Relaxed crystal structures

TcO3F (P21/c), relaxed in r2SCAN+rVV10:
{"group": "P2_1/c", "cell": {"a": 5.683, "b": 4.995, "c": 9.182, "beta": 93.9}, "sites": [["Tc", "4e", 0.1784, 0.0762, 0.3603], ["O", "4e", 0.0408, 0.2152, 0.2049], ["O", "4e", 0.2923, 0.1607, 0.9512], ["O", "4e", 0.4091, 0.5927, 0.8053], ["F", "4e", 0.1579, 0.6388, 0.0455]]}

NbO2F (Pmma), relaxed in r2SCAN+rVV10:
{"group": "Pmma", "cell": {"a": 5.628, "b": 3.776, "c": 5.608}, "sites": [["Nb", "2e", 0.25, 0, 0.2749], ["F", "2a", 0, 0, 0], ["O", "2c", 0, 0, 0.5], ["O", "2f", 0.25, 0.5, 0.2196]]}

OsO3F2 (Ima2), relaxed in r2SCAN+rVV10:
{"group": "Ima2", "cell": {"a": 5.48, "b": 13.139, "c": 5.011}, "sites": [["Os", "4b", 0.25, 0.101, 0.151], ["F", "4a", 0, 0, -0.0407], ["F", "4b", 0.25, 0.1408, 0.7903], ["O", "4b", 0.25, 0.0082, 0.3841], ["O", "8c", 0.0098, 0.1735, 0.2386]]}

BOF (Amm2), relaxed in r2SCAN+rVV10:
{"group": "Amm2", "cell": {"a": 2.401, "b": 5.35, "c": 4.818}, "sites": [["B", "2a", 0, 0, 0], ["F", "2a", 0, 0, 0.2761], ["O", "2b", 0.5, 0, 0.8622]]}

BOF (Amm2), relaxed in r2SCAN:
{"group": "Amm2", "cell": {"a": 2.402, "b": 5.509, "c": 5.01}, "sites": [["B", "2a", 0, 0, 0], ["F", "2a", 0, 0, 0.2654], ["O", "2b", 0.5, 0, 0.8674]]}

BOF (Pmc21), relaxed in r2SCAN+rVV10:
{"group": "Pmc2_1", "cell": {"a": 2.396, "b": 5.54, "c": 4.616}, "sites": [["B", "2a", 0, 0.2345, 0], ["O", "2b", 0.5, 0.1792, 0.1284], ["F", "2a", 0, 0.3398, 0.7407]]}

BOF (P3m1), relaxed in r2SCAN+rVV10:
{"group": "P3m1", "cell": {"a": 2.493, "c": 4.418}, "sites": [["B", "1a", 0, 0, 0], ["F", "1a", 0, 0, 0.3032], ["O", "1b", "1/3", "2/3", 0.8853]]}

CrO2F2 (Fdd2), relaxed in r2SCAN+rVV10:
{"group": "Fdd2", "cell": {"a": 10.581, "b": 9.951, "c": 5.973}, "sites": [["Cr", "8a", 0, 0, 0], ["F", "16b", 0.1152, 0.0757, 0.8447], ["O", "16b", 0.0625, 0.8918, 0.1516]]}

BOF (Cmc21), relaxed in r2SCAN+rVV10:
{"group": "Cmc2_1", "cell": {"a": 2.401, "b": 11.18, "c": 4.372}, "sites": [["B", "4a", 0, 0.1404, 0], ["F", "4a", 0, 0.0734, 0.749], ["O", "4a", 0, 0.6733, 0.1281]]}
